Relaxed surfaces of Nb12O13Ta6Bi4 (P4/mmm)

Miller indices refer to the conventional cell with roughly a = 4.2 Å, c = 31.0 Å. A slab's termination, or an adsorbate's site, needn't be the most stable one. Unless it was free, the lattice is the bulk crystal's, which may come from another functional.

A (001) slab (4 Bi, 12 Nb, 13 O and 6 Ta atoms, net moment 0.7 μB), relaxed in r2SCAN with the first 23 atoms held:
35
Lattice="4.2213 0 0 0 4.2213 0 0 0 43.1763" pbc="T T F"
O 2.111 2.111 13.747
Nb 2.111 0 13.784
Nb 0 2.111 13.784
Nb 0 0 15.875
O 2.111 0 15.881
O 0 2.111 15.881
Nb 2.111 0 17.992
Nb 0 2.111 17.992
O 2.111 2.111 17.992
Nb 0 0 20.109
O 2.111 0 20.102
O 0 2.111 20.102
Nb 2.111 0 22.2
Nb 0 2.111 22.2
O 2.111 2.111 22.237
Nb 0 0 24.331
O 2.111 0 24.339
O 0 2.111 24.339
O 2.111 2.111 26.289
Ta 2.111 0 26.383
Ta 0 2.111 26.383
Bi 0 0 28.534
Bi 2.111 2.111 31.226
Bi 0 0 7.402
Ta 2.111 0 9.592
Ta 0 2.111 9.592
O 2.111 2.111 9.714
Nb 0 0 11.679
O 2.111 0 11.652
O 0 2.111 11.652
Nb 0 0 31.599
Ta 2.111 0 33.463
Ta 0 2.111 33.463
Nb 0 0 35.268
Bi 2.111 2.111 35.744
